Relaxed crystal structures

Na2LiCuTe2 (P-4m2), relaxed in r2SCAN:
{"group": "P-4m2", "cell": {"a": 4.432, "c": 7.143}, "sites": [["Cu", "1a", 0, 0, 0], ["Li", "1b", 0.5, 0.5, 0], ["Te", "2g", 0, 0.5, 0.2219], ["Na", "2g", 0, 0.5, 0.6676]]}

NaCuZnTe2 (R3m), relaxed in r2SCAN:
{"group": "R3m", "cell": {"a": 4.291, "c": 23.967}, "sites": [["Te", "3a", 0, 0, 0], ["Cu", "3a", 0, 0, 0.1141], ["Na", "3a", 0, 0, 0.2398], ["Zn", "3a", 0, 0, 0.7127], ["Te", "3a", 0, 0, 0.8209]]}

NaCuZnTe2 (P3m1), relaxed in r2SCAN:
{"group": "P3m1", "cell": {"a": 4.362, "c": 7.826}, "sites": [["Na", "1a", 0, 0, 0], ["Cu", "1b", "1/3", "2/3", 0.2483], ["Zn", "1c", "2/3", "1/3", 0.6047], ["Te", "1b", "1/3", "2/3", 0.7305], ["Te", "1c", "2/3", "1/3", 0.265]]}

Na2LiCuTe2 (R3m), relaxed in r2SCAN:
{"group": "R3m", "cell": {"a": 4.719, "c": 23.806}, "sites": [["Te", "3a", 0, 0, 0.2376], ["Te", "3a", 0, 0, 0.7581], ["Na", "3a", 0, 0, 0.3745], ["Na", "3a", 0, 0, 0.6232], ["Cu", "3a", 0, 0, 0.1249], ["Li", "3a", 0, 0, 0.8708]]}
